Relaxed structures: P21/m Pt6Si5(001) on R-3m PtCoO2(01-12)

4 cells of Pt6Si5(001) on 5 of PtCoO2(01-12), with [100] along [01-1-1]; the film is strained by +0.0% and −0.3% in the plane and +0.2% along its normal. The learned potential PET-MAD placed the film on the substrate, for up to three pairs of terminations. DFT then relaxed up to 6 Å on each side of the interface, with the rest of the substrate held and the rest of the film rigid, and the same atoms of each slab alone.

The interface (25 Co, 50 O, 73 Pt and 40 Si atoms), relaxed in r2SCAN+rVV10:
188
Lattice="0 6.1582 0 -14.0768 0 0 0 0 40.32" pbc="T T F"
O -12.667 2.413 7.351
O -9.852 2.413 7.351
O -7.036 2.413 7.351
O -4.221 2.413 7.351
O -1.406 2.413 7.351
Pt -12.668 0.534 7.906
Pt -9.852 0.534 7.906
Pt -7.037 0.534 7.906
Pt -4.222 0.534 7.906
Pt -1.406 0.534 7.906
Co -14.074 3.49 7.862
Co -11.259 3.49 7.862
Co -8.443 3.49 7.862
Co -5.628 3.49 7.862
Co -2.812 3.49 7.862
O -12.666 4.723 8.318
O -9.851 4.723 8.318
O -7.036 4.723 8.318
O -4.22 4.723 8.318
O -1.405 4.723 8.318
O -11.261 3.092 9.666
O -8.445 3.092 9.666
O -5.63 3.092 9.666
O -2.815 3.092 9.666
O 0.001 3.092 9.666
Pt -11.262 1.155 10.21
Pt -8.447 1.155 10.21
Pt -5.632 1.155 10.21
Pt -2.816 1.155 10.21
Pt -0.001 1.155 10.21
Co -12.669 4.237 10.166
Co -9.853 4.237 10.166
Co -7.038 4.237 10.166
Co -4.223 4.237 10.166
Co -1.407 4.237 10.166
O -11.261 5.376 10.704
O -8.446 5.376 10.704
O -5.63 5.376 10.704
O -2.815 5.376 10.704
O 0 5.376 10.704
O -12.668 3.728 11.994
O -9.853 3.728 11.994
O -7.037 3.728 11.994
O -4.222 3.728 11.994
O -1.407 3.728 11.994
Pt -12.669 1.792 12.516
Pt -9.854 1.792 12.516
Pt -7.038 1.792 12.516
Pt -4.223 1.792 12.516
Pt -1.408 1.792 12.516
Co -11.261 4.871 12.516
Co -8.446 4.871 12.516
Co -5.631 4.871 12.516
Co -2.815 4.871 12.516
Co 0 4.871 12.516
O -12.67 6.024 13.021
O -9.849 6.022 13.039
O -1.411 6.023 13.047
O -7.036 6.023 13.062
O -4.224 6.023 13.064
O -11.256 4.362 14.317
O -8.433 4.356 14.338
O -2.816 4.364 14.348
O -0.008 4.367 14.325
O -5.627 4.36 14.353
Pt -11.248 2.416 14.795
Pt -8.431 2.408 14.84
Pt -0.018 2.421 14.812
Co -12.671 5.524 14.831
Pt -5.635 2.41 14.866
Pt -2.801 2.417 14.86
Co -9.841 5.512 14.863
Co -7.034 5.511 14.906
Co -4.219 5.521 14.914
Co -1.412 5.521 14.879
O -11.245 0.502 15.349
O -8.443 0.499 15.429
O -2.806 0.509 15.446
O -0.009 0.511 15.372
O -5.632 0.499 15.464
O -12.661 5.006 16.602
O -9.886 4.986 16.662
O -7.06 4.973 16.731
O -4.195 4.982 16.735
O -1.376 5.01 16.699
Pt -12.637 3.058 17.083
Pt -9.879 3.05 17.152
Pt -7.092 3.001 17.24
Pt -4.199 2.982 17.155
Co -11.322 6.138 17.215
Pt -1.299 3.079 17.265
Co -13.989 6.122 17.273
Co -5.631 6.049 17.41
Co -8.539 6.061 17.36
Co -2.746 6.084 17.393
O -12.649 1.177 17.636
O -9.954 1.124 17.858
O -7.132 1.059 18.015
O -4.188 1.057 17.957
O -1.229 1.155 17.997
Si -11.13 3.481 19.119
Si -0.473 4.193 19.121
Si -7.382 3.968 19.25
Si -3.95 3.603 19.302
Si -10.752 1.126 19.529
Si -0.641 0.748 19.609
Pt -12.489 5.381 19.644
Si -7.402 0.649 19.683
Si -4.032 1.128 19.753
Pt -9.289 5.203 19.819
Pt -5.531 5.287 19.934
Pt -2.477 5.333 19.906
Pt -13.059 1.408 21.279
Pt -9.106 1.405 21.297
Pt -5.879 1.45 21.355
Pt -2.121 1.464 21.384
Pt -11.035 3.808 21.523
Pt -0.449 3.846 21.453
Pt -7.486 3.774 21.569
Pt -3.988 3.707 21.658
Si -12.788 5.3 22.242
Si -9.269 5.236 22.34
Si -5.735 5.218 22.43
Si -2.206 5.227 22.393
Si -11.033 2.034 23.015
Si -0.423 2.129 23.143
Si -3.952 2.013 23.212
Si -7.508 2.09 23.221
Pt -12.737 0.74 24.14
Pt -9.305 0.743 24.154
Pt -5.727 0.731 24.189
Pt -2.163 0.736 24.187
Pt -11.016 4.458 24.212
Pt -7.509 4.473 24.223
Pt -0.434 4.455 24.181
Pt -3.956 4.481 24.255
Si -12.769 3.04 25.183
Si -9.25 3.04 25.183
Si -5.73 3.04 25.183
Si -2.211 3.04 25.183
Si -11.009 6.104 26.046
Si -7.49 6.104 26.046
Si -3.971 6.104 26.046
Si -0.452 6.104 26.046
Pt -12.769 1.395 26.95
Pt -9.25 1.395 26.95
Pt -5.73 1.395 26.95
Pt -2.211 1.395 26.95
Pt -11.009 3.718 26.874
Pt -7.49 3.718 26.874
Pt -3.971 3.718 26.874
Pt -0.452 3.718 26.874
Si -12.769 3.97 28.509
Si -9.25 3.97 28.509
Si -5.731 3.97 28.509
Si -2.211 3.97 28.509
Pt -11.011 5.833 28.545
Pt -7.491 5.833 28.545
Pt -3.972 5.833 28.545
Pt -0.453 5.833 28.545
Si -12.768 1.219 29.351
Si -9.249 1.219 29.351
Si -5.729 1.219 29.351
Si -2.21 1.219 29.351
Pt -12.765 3.156 30.708
Pt -9.246 3.156 30.708
Pt -5.726 3.156 30.708
Pt -2.207 3.156 30.708
Si -11.003 4.709 31.008
Si -7.484 4.709 31.008
Si -3.965 4.709 31.008
Si -0.446 4.709 31.008
Pt -11.009 0.887 31.056
Pt -7.49 0.887 31.056
Pt -3.97 0.887 31.056
Pt -0.451 0.887 31.056
Pt -12.763 5.333 32.581
Pt -9.244 5.333 32.581
Pt -5.724 5.333 32.581
Pt -2.205 5.333 32.581
Si -12.759 1.489 33.021
Si -9.24 1.489 33.021
Si -5.721 1.489 33.021
Si -2.202 1.489 33.021
Pt -11.001 3.026 33.008
Pt -7.482 3.026 33.008
Pt -3.962 3.026 33.008
Pt -0.443 3.026 33.008

The strained slab of P21/m Pt6Si5(001) alone (48 Pt and 40 Si atoms), relaxed in r2SCAN+rVV10:
88
Lattice="0 6.1582 0 -14.0768 0 0 0 0 28" pbc="T T F"
Si -7.469 3.78 7.033
Si -0.431 3.78 7.033
Si -10.989 3.468 7.053
Si -3.951 3.468 7.052
Si -7.469 0.523 7.491
Si -0.431 0.523 7.492
Pt -12.542 5.203 7.712
Pt -9.436 5.201 7.71
Pt -5.504 5.202 7.712
Pt -2.398 5.201 7.71
Si -10.99 1.195 7.911
Si -3.951 1.195 7.911
Pt -12.983 1.281 9.319
Pt -8.991 1.281 9.31
Pt -5.945 1.281 9.318
Pt -1.951 1.281 9.31
Pt -7.47 3.733 9.444
Pt -0.431 3.733 9.443
Pt -10.989 3.583 9.507
Pt -3.95 3.583 9.507
Si -12.744 5.124 10.233
Si -9.235 5.125 10.231
Si -5.706 5.124 10.233
Si -2.197 5.125 10.231
Si -10.995 1.912 11.093
Si -3.956 1.912 11.094
Si -7.474 2.015 11.143
Si -0.436 2.016 11.143
Pt -12.734 0.598 12.131
Pt -9.256 0.598 12.128
Pt -5.695 0.598 12.131
Pt -2.218 0.598 12.128
Pt -10.996 4.321 12.152
Pt -7.476 4.336 12.153
Pt -3.957 4.321 12.152
Pt -0.437 4.336 12.153
Si -12.754 2.915 13.122
Si -9.235 2.915 13.122
Si -5.716 2.915 13.122
Si -2.197 2.915 13.122
Si -10.995 5.979 13.985
Si -7.475 5.979 13.985
Si -3.956 5.979 13.985
Si -0.437 5.979 13.985
Pt -10.995 3.593 14.813
Pt -7.475 3.593 14.813
Pt -3.956 3.593 14.813
Pt -0.437 3.593 14.813
Pt -12.754 1.27 14.889
Pt -9.235 1.27 14.889
Pt -5.716 1.27 14.889
Pt -2.197 1.27 14.889
Si -12.754 3.845 16.448
Si -9.235 3.845 16.448
Si -5.716 3.845 16.448
Si -2.197 3.845 16.448
Pt -10.996 5.708 16.484
Pt -7.477 5.708 16.484
Pt -3.957 5.708 16.484
Pt -0.438 5.708 16.484
Si -12.753 1.094 17.29
Si -9.234 1.094 17.29
Si -5.715 1.094 17.29
Si -2.196 1.094 17.29
Pt -12.75 3.031 18.646
Pt -9.231 3.031 18.646
Pt -5.712 3.031 18.646
Pt -2.192 3.031 18.646
Si -10.989 4.584 18.947
Si -7.469 4.584 18.947
Si -3.95 4.584 18.947
Si -0.431 4.584 18.947
Pt -10.994 0.762 18.995
Pt -7.475 0.762 18.995
Pt -3.956 0.762 18.995
Pt -0.436 0.762 18.995
Pt -12.748 5.208 20.52
Pt -9.229 5.208 20.52
Pt -5.71 5.208 20.52
Pt -2.19 5.208 20.52
Pt -10.986 2.901 20.947
Pt -7.467 2.901 20.947
Pt -3.948 2.901 20.947
Pt -0.429 2.901 20.947
Si -12.745 1.364 20.96
Si -9.225 1.364 20.96
Si -5.706 1.364 20.96
Si -2.187 1.364 20.96

The interface (25 Co, 50 O, 73 Pt and 40 Si atoms), relaxed in r2SCAN+rVV10:
188
Lattice="0 6.1582 0 -14.0768 0 0 0 0 40.32" pbc="T T F"
O -12.667 2.413 7.287
O -9.852 2.413 7.287
O -7.036 2.413 7.287
O -4.221 2.413 7.287
O -1.406 2.413 7.287
Pt -12.668 0.534 7.842
Pt -9.852 0.534 7.842
Pt -7.037 0.534 7.842
Pt -4.222 0.534 7.842
Pt -1.406 0.534 7.842
Co -14.074 3.49 7.798
Co -11.259 3.49 7.798
Co -8.443 3.49 7.798
Co -5.628 3.49 7.798
Co -2.812 3.49 7.798
O -12.666 4.723 8.254
O -9.851 4.723 8.254
O -7.036 4.723 8.254
O -4.22 4.723 8.254
O -1.405 4.723 8.254
O -11.261 3.092 9.603
O -8.445 3.092 9.603
O -5.63 3.092 9.603
O -2.815 3.092 9.603
O 0.001 3.092 9.603
Pt -11.262 1.155 10.146
Pt -8.447 1.155 10.146
Pt -5.632 1.155 10.146
Pt -2.816 1.155 10.146
Pt -0.001 1.155 10.146
Co -12.669 4.237 10.102
Co -9.853 4.237 10.102
Co -7.038 4.237 10.102
Co -4.223 4.237 10.102
Co -1.407 4.237 10.102
O -11.261 5.376 10.64
O -8.446 5.376 10.64
O -5.63 5.376 10.64
O -2.815 5.376 10.64
O 0 5.376 10.64
O -12.668 3.728 11.93
O -9.853 3.728 11.93
O -7.037 3.728 11.93
O -4.222 3.728 11.93
O -1.407 3.728 11.93
Pt -12.669 1.792 12.452
Pt -9.854 1.792 12.452
Pt -7.038 1.792 12.452
Pt -4.223 1.792 12.452
Pt -1.408 1.792 12.452
Co -11.261 4.871 12.452
Co -8.446 4.871 12.452
Co -5.631 4.871 12.452
Co -2.815 4.871 12.452
Co 0 4.871 12.452
O -12.669 6.024 12.967
O -9.853 6.026 12.973
O -7.038 6.027 12.973
O -4.224 6.026 12.973
O -1.408 6.024 12.967
O -11.256 4.38 14.273
O -8.441 4.387 14.279
O -5.636 4.387 14.279
O -2.821 4.381 14.273
O 0 4.38 14.267
Pt -11.252 2.442 14.775
Pt -8.447 2.45 14.802
Pt -5.63 2.45 14.802
Pt -2.825 2.442 14.776
Pt 0 2.438 14.758
Co -12.672 5.538 14.797
Co -9.851 5.538 14.801
Co -4.227 5.539 14.801
Co -1.406 5.538 14.797
Co -7.039 5.551 14.804
O -11.263 0.525 15.304
O -8.454 0.536 15.336
O -5.623 0.536 15.336
O -2.814 0.525 15.304
O 0 0.527 15.3
O -12.681 5.045 16.61
O -9.842 5.031 16.616
O -4.236 5.031 16.616
O -1.397 5.045 16.61
O -7.039 5.054 16.611
Pt -12.681 3.114 17.061
Pt -1.397 3.114 17.061
Co 0 0.026 17.221
Pt -9.873 3.133 17.161
Pt -4.204 3.133 17.162
Pt -7.039 3.155 17.153
Co -11.275 6.132 17.186
Co -8.442 6.121 17.242
Co -5.636 6.121 17.242
Co -2.802 6.132 17.186
O -12.66 1.177 17.628
O -1.417 1.178 17.629
O -9.916 1.149 17.741
O -4.162 1.149 17.742
O -7.039 1.178 17.72
Si -10.431 0.898 19.43
Si -3.649 0.898 19.431
Pt -0.003 4.547 19.377
Pt -10.548 4.703 19.422
Pt -3.532 4.702 19.422
Pt -7.041 4.782 19.433
Si -7.04 0.978 19.459
Si -0.003 0.706 19.713
Pt -12.333 2.328 19.708
Pt -1.749 2.328 19.708
Pt -8.778 2.528 19.829
Pt -5.303 2.528 19.831
Si -12.293 4.304 21.021
Si -1.789 4.303 21.023
Si -8.792 4.494 21.093
Si -5.29 4.496 21.092
Si -12.309 1.526 21.904
Si -1.773 1.524 21.902
Si -8.804 1.563 21.935
Si -5.278 1.562 21.936
Pt -0.003 5.799 21.921
Pt -10.585 5.873 21.968
Pt -7.042 5.912 21.991
Pt -3.496 5.873 21.968
Pt -0.003 1.853 23.528
Pt -12.328 4.175 23.475
Pt -8.804 4.207 23.498
Pt -5.278 4.208 23.498
Pt -1.753 4.175 23.476
Pt -10.564 1.901 23.561
Pt -7.042 1.921 23.579
Pt -3.517 1.901 23.561
Si -10.56 5.651 24.398
Si -7.041 5.651 24.398
Si -3.522 5.651 24.398
Si -0.002 5.651 24.398
Si -12.32 2.557 25.261
Si -8.8 2.557 25.261
Si -5.281 2.557 25.261
Si -1.762 2.557 25.261
Pt -12.32 4.884 26.229
Pt -8.8 4.884 26.229
Pt -5.281 4.884 26.229
Pt -1.762 4.884 26.229
Pt -10.56 1.154 26.277
Pt -7.041 1.154 26.277
Pt -3.522 1.154 26.277
Pt -0.003 1.154 26.277
Si -10.56 3.481 27.244
Si -7.041 3.481 27.244
Si -3.522 3.481 27.244
Si -0.003 3.481 27.244
Si -12.32 0.387 28.107
Si -8.8 0.387 28.107
Si -5.281 0.387 28.107
Si -1.762 0.387 28.107
Pt -12.322 4.119 28.949
Pt -8.802 4.119 28.949
Pt -5.283 4.119 28.949
Pt -1.764 4.119 28.949
Pt -10.561 1.844 29.025
Pt -7.041 1.844 29.025
Pt -3.522 1.844 29.025
Pt -0.003 1.844 29.025
Pt -12.322 0.136 30.539
Pt -8.802 0.136 30.539
Pt -5.283 0.136 30.539
Pt -1.764 0.136 30.539
Si -10.56 4.53 30.623
Si -7.041 4.53 30.623
Si -3.521 4.53 30.623
Si -0.002 4.53 30.623
Si -10.557 1.748 31.459
Si -7.038 1.748 31.459
Si -3.519 1.748 31.459
Si 0 1.748 31.459
Pt -10.557 3.76 32.836
Pt -7.038 3.76 32.836
Pt -3.519 3.76 32.836
Pt 0.001 3.76 32.836
Si -12.315 5.313 32.881
Si -8.796 5.313 32.881
Si -5.277 5.313 32.881
Si -1.758 5.313 32.881
Pt -12.317 1.5 33
Pt -8.797 1.5 33
Pt -5.278 1.5 33
Pt -1.759 1.5 33

The strained slab of P21/m Pt6Si5(001) alone (48 Pt and 40 Si atoms), relaxed in r2SCAN+rVV10:
88
Lattice="0 6.1582 0 -14.0768 0 0 0 0 26.88" pbc="T T F"
Pt -10.506 4.699 6.741
Pt -7.1 4.7 6.74
Pt -3.467 4.699 6.74
Pt -0.062 4.7 6.74
Si -10.565 0.896 6.787
Si -7.041 0.896 6.787
Si -3.526 0.896 6.787
Si -0.003 0.897 6.787
Pt -12.322 2.437 6.877
Pt -8.803 2.432 6.853
Pt -5.283 2.437 6.877
Pt -1.765 2.432 6.853
Si -12.323 4.462 8.19
Si -5.284 4.461 8.19
Si -8.803 4.432 8.291
Si -1.765 4.431 8.292
Si -8.803 1.536 9.011
Si -1.765 1.536 9.011
Si -12.322 1.823 9.166
Si -5.284 1.823 9.166
Pt -13.988 6.078 9.16
Pt -10.658 6.078 9.16
Pt -6.95 6.078 9.16
Pt -3.62 6.078 9.16
Pt -10.458 2.094 10.742
Pt -7.148 2.095 10.742
Pt -3.42 2.094 10.742
Pt -0.11 2.095 10.742
Pt -12.322 4.325 10.655
Pt -5.284 4.325 10.655
Pt -8.804 4.421 10.67
Pt -1.765 4.421 10.67
Si -10.563 5.841 11.594
Si -7.044 5.841 11.594
Si -3.525 5.841 11.594
Si -0.006 5.841 11.594
Si -12.323 2.746 12.457
Si -8.804 2.746 12.457
Si -5.285 2.746 12.457
Si -1.766 2.746 12.457
Pt -12.323 5.073 13.424
Pt -8.804 5.073 13.424
Pt -5.285 5.073 13.424
Pt -1.766 5.073 13.424
Pt -10.564 1.344 13.473
Pt -7.044 1.344 13.473
Pt -3.525 1.344 13.473
Pt -0.006 1.344 13.473
Si -10.564 3.671 14.44
Si -7.044 3.671 14.44
Si -3.525 3.671 14.44
Si -0.006 3.671 14.44
Si -12.323 0.577 15.303
Si -8.804 0.577 15.303
Si -5.285 0.577 15.303
Si -1.766 0.577 15.303
Pt -12.325 4.308 16.145
Pt -8.806 4.308 16.145
Pt -5.287 4.308 16.145
Pt -1.767 4.308 16.145
Pt -10.564 2.033 16.221
Pt -7.045 2.033 16.221
Pt -3.526 2.033 16.221
Pt -0.006 2.033 16.221
Pt -12.325 0.326 17.735
Pt -8.806 0.326 17.735
Pt -5.287 0.326 17.735
Pt -1.767 0.326 17.735
Si -10.563 4.72 17.819
Si -7.044 4.72 17.819
Si -3.525 4.72 17.819
Si -0.006 4.72 17.819
Si -10.561 1.938 18.655
Si -7.042 1.938 18.655
Si -3.522 1.938 18.655
Si -0.003 1.938 18.655
Pt -10.56 3.95 20.032
Pt -7.041 3.95 20.032
Pt -3.522 3.95 20.032
Pt -0.003 3.95 20.032
Si -12.319 5.502 20.076
Si -8.8 5.502 20.076
Si -5.28 5.502 20.076
Si -1.761 5.502 20.076
Pt -12.32 1.69 20.196
Pt -8.801 1.69 20.196
Pt -5.282 1.69 20.196
Pt -1.762 1.69 20.196

The interface (25 Co, 50 O, 73 Pt and 40 Si atoms), relaxed in r2SCAN+rVV10:
188
Lattice="0 6.1582 0 -14.0768 0 0 0 0 40.32" pbc="T T F"
O -12.667 2.413 7.127
O -9.852 2.413 7.127
O -7.036 2.413 7.127
O -4.221 2.413 7.127
O -1.406 2.413 7.127
Co -14.074 3.49 7.638
Co -11.259 3.49 7.638
Co -8.443 3.49 7.638
Co -5.628 3.49 7.638
Co -2.812 3.49 7.638
Pt -12.668 0.534 7.682
Pt -9.852 0.534 7.682
Pt -7.037 0.534 7.682
Pt -4.222 0.534 7.682
Pt -1.406 0.534 7.682
O -12.666 4.723 8.094
O -9.851 4.723 8.094
O -7.036 4.723 8.094
O -4.22 4.723 8.094
O -1.405 4.723 8.094
O -11.261 3.092 9.443
O -8.445 3.092 9.443
O -5.63 3.092 9.443
O -2.815 3.092 9.443
O 0.001 3.092 9.443
Co -12.669 4.237 9.942
Co -9.853 4.237 9.942
Co -7.038 4.237 9.942
Co -4.223 4.237 9.942
Co -1.407 4.237 9.942
Pt -11.262 1.155 9.986
Pt -8.447 1.155 9.986
Pt -5.632 1.155 9.986
Pt -2.816 1.155 9.986
Pt -0.001 1.155 9.986
O -11.261 5.376 10.48
O -8.446 5.376 10.48
O -5.63 5.376 10.48
O -2.815 5.376 10.48
O 0 5.376 10.48
O -12.668 3.728 11.77
O -9.853 3.728 11.77
O -7.037 3.728 11.77
O -4.222 3.728 11.77
O -1.407 3.728 11.77
Pt -12.669 1.792 12.292
Pt -9.854 1.792 12.292
Pt -7.038 1.792 12.292
Pt -4.223 1.792 12.292
Pt -1.408 1.792 12.292
Co -11.261 4.871 12.292
Co -8.446 4.871 12.292
Co -5.631 4.871 12.292
Co -2.815 4.871 12.292
Co 0 4.871 12.292
O -12.673 6.022 12.811
O -9.854 6.024 12.791
O -7.035 6.022 12.811
O -4.222 6.022 12.822
O -1.409 6.022 12.822
O -11.263 4.377 14.104
O -8.446 4.377 14.104
O -5.629 4.367 14.117
O -2.816 4.366 14.122
O -0.003 4.366 14.117
Pt -11.271 2.445 14.607
Pt -8.438 2.445 14.607
Pt -5.631 2.434 14.63
Pt -2.816 2.43 14.633
Pt -0.002 2.434 14.63
Co -12.673 5.522 14.636
Co -9.854 5.537 14.604
Co -7.036 5.522 14.636
Co -4.227 5.519 14.657
Co -1.406 5.519 14.657
O -11.278 0.522 15.105
O -8.431 0.522 15.105
O -14.074 0.512 15.157
O -5.635 0.512 15.157
O -2.816 0.507 15.166
O -9.855 5.04 16.391
O -12.626 5.024 16.466
O -7.084 5.025 16.465
O -4.255 5.012 16.493
O -1.378 5.011 16.493
Pt -9.855 3.119 16.902
Co -11.185 0.02 16.968
Co -8.526 0.02 16.968
Pt -12.644 3.116 16.993
Pt -7.067 3.117 16.993
Pt -4.242 3.093 17.006
Pt -1.392 3.093 17.005
Co -14.005 6.132 17.039
Co -5.706 6.132 17.039
Co -2.817 6.108 17.042
O -9.855 1.229 17.32
O -4.253 1.122 17.532
O -1.381 1.122 17.532
O -12.581 1.175 17.547
O -7.13 1.176 17.548
Si -11.873 0.843 19.158
Si -7.843 0.844 19.156
Si -4.46 0.795 19.221
Si -1.179 0.795 19.221
Pt -9.859 5.566 19.289
Pt -13.553 5.351 19.426
Pt -6.165 5.351 19.425
Pt -2.82 5.306 19.458
Pt -11.57 3.172 19.591
Pt -8.149 3.173 19.589
Pt -4.578 3.075 19.799
Pt -1.065 3.075 19.8
Pt -13.301 1.411 21.229
Pt -9.86 1.433 21.249
Pt -6.42 1.412 21.229
Si -9.859 3.758 21.242
Pt -2.822 1.361 21.291
Si -13.331 3.721 21.412
Si -6.389 3.722 21.411
Si -2.822 3.685 21.466
Pt -11.591 5.29 21.596
Pt -8.129 5.291 21.596
Pt -4.592 5.24 21.704
Pt -1.051 5.24 21.704
Si -4.613 1.034 22.974
Si -1.031 1.033 22.974
Si -11.583 1.053 22.963
Si -8.138 1.053 22.963
Pt -13.38 2.583 23.768
Pt -9.86 2.598 23.79
Pt -6.342 2.583 23.768
Pt -2.822 2.58 23.777
Si -11.615 4.48 23.806
Si -8.106 4.481 23.806
Si -4.584 4.467 23.872
Si -1.06 4.467 23.872
Pt -11.62 0.894 25.386
Pt -8.101 0.894 25.386
Pt -4.582 0.894 25.386
Pt -1.062 0.894 25.386
Pt -13.38 4.729 25.462
Pt -9.861 4.729 25.462
Pt -6.341 4.729 25.462
Pt -2.822 4.729 25.462
Si -13.38 2.342 26.289
Si -9.861 2.342 26.289
Si -6.341 2.342 26.289
Si -2.822 2.342 26.289
Si -11.62 5.406 27.152
Si -8.101 5.406 27.152
Si -4.582 5.406 27.152
Si -1.063 5.406 27.152
Pt -11.62 1.575 28.119
Pt -8.101 1.575 28.119
Pt -4.582 1.575 28.119
Pt -1.062 1.575 28.119
Pt -13.38 4.004 28.168
Pt -9.861 4.004 28.168
Pt -6.341 4.004 28.168
Pt -2.822 4.004 28.168
Si -13.378 0.203 29.155
Si -9.859 0.203 29.155
Si -6.34 0.203 29.155
Si -2.821 0.203 29.155
Si -11.617 3.216 30.056
Si -8.098 3.216 30.056
Si -4.579 3.216 30.056
Si -1.06 3.216 30.056
Pt -13.378 4.685 30.82
Pt -9.859 4.685 30.82
Pt -6.339 4.685 30.82
Pt -2.82 4.685 30.82
Pt -11.622 0.916 30.896
Pt -8.103 0.916 30.896
Pt -4.584 0.916 30.896
Pt -1.065 0.916 30.896
Si -13.376 1.132 32.62
Si -9.857 1.132 32.62
Si -6.337 1.132 32.62
Si -2.818 1.132 32.62
Pt -11.616 3.098 32.607
Pt -8.096 3.098 32.607
Pt -4.577 3.098 32.607
Pt -1.058 3.098 32.607
Si -13.375 4.752 33.191
Si -9.856 4.752 33.191
Si -6.337 4.752 33.191
Si -2.818 4.752 33.191

The strained slab of P21/m Pt6Si5(001) alone (48 Pt and 40 Si atoms), relaxed in r2SCAN+rVV10:
88
Lattice="0 6.1582 0 -14.0768 0 0 0 0 28" pbc="T T F"
Si -11.624 0.791 7.013
Si -8.105 0.791 7.012
Si -4.586 0.791 7.012
Si -1.067 0.791 7.012
Pt -13.384 5.433 7.127
Pt -9.865 5.433 7.127
Pt -6.346 5.433 7.127
Pt -2.827 5.433 7.127
Pt -11.625 3.086 7.532
Pt -8.106 3.086 7.532
Pt -4.587 3.086 7.533
Pt -1.069 3.086 7.532
Pt -13.386 1.363 9.037
Pt -9.867 1.363 9.037
Pt -6.347 1.363 9.037
Pt -2.828 1.363 9.037
Si -13.385 3.702 9.135
Si -9.866 3.702 9.136
Si -6.347 3.702 9.136
Si -2.828 3.702 9.137
Pt -11.626 5.257 9.381
Pt -8.106 5.257 9.381
Pt -4.587 5.257 9.381
Pt -1.068 5.257 9.381
Si -11.626 1.023 10.743
Si -8.107 1.023 10.743
Si -4.588 1.023 10.743
Si -1.069 1.023 10.743
Pt -13.386 2.586 11.531
Pt -9.867 2.586 11.531
Pt -6.348 2.586 11.531
Pt -2.829 2.586 11.531
Si -11.627 4.456 11.578
Si -8.108 4.456 11.578
Si -4.589 4.456 11.578
Si -1.069 4.456 11.578
Pt -11.627 0.891 13.137
Pt -8.108 0.891 13.137
Pt -4.589 0.891 13.137
Pt -1.07 0.891 13.137
Pt -13.387 4.726 13.212
Pt -9.868 4.726 13.212
Pt -6.349 4.726 13.212
Pt -2.829 4.726 13.212
Si -13.387 2.34 14.04
Si -9.868 2.34 14.04
Si -6.349 2.34 14.04
Si -2.829 2.34 14.04
Si -11.627 5.404 14.903
Si -8.108 5.404 14.903
Si -4.589 5.404 14.903
Si -1.07 5.404 14.903
Pt -11.627 1.572 15.87
Pt -8.108 1.572 15.87
Pt -4.589 1.572 15.87
Pt -1.07 1.572 15.87
Pt -13.387 4.001 15.919
Pt -9.868 4.001 15.919
Pt -6.349 4.001 15.919
Pt -2.829 4.001 15.919
Si -13.386 0.201 16.906
Si -9.866 0.201 16.906
Si -6.347 0.201 16.906
Si -2.828 0.201 16.906
Si -11.625 3.213 17.807
Si -8.105 3.213 17.807
Si -4.586 3.213 17.807
Si -1.067 3.213 17.807
Pt -11.629 0.913 18.647
Pt -8.11 0.913 18.647
Pt -4.591 0.913 18.647
Pt -1.072 0.913 18.647
Pt -13.385 4.682 18.571
Pt -9.866 4.682 18.571
Pt -6.347 4.682 18.571
Pt -2.828 4.682 18.571
Si -13.383 1.129 20.371
Si -9.864 1.129 20.371
Si -6.345 1.129 20.371
Si -2.826 1.129 20.371
Pt -11.623 3.095 20.358
Pt -8.104 3.095 20.358
Pt -4.584 3.095 20.358
Pt -1.065 3.095 20.358
Si -13.383 4.75 20.942
Si -9.864 4.75 20.942
Si -6.344 4.75 20.942
Si -2.825 4.75 20.942
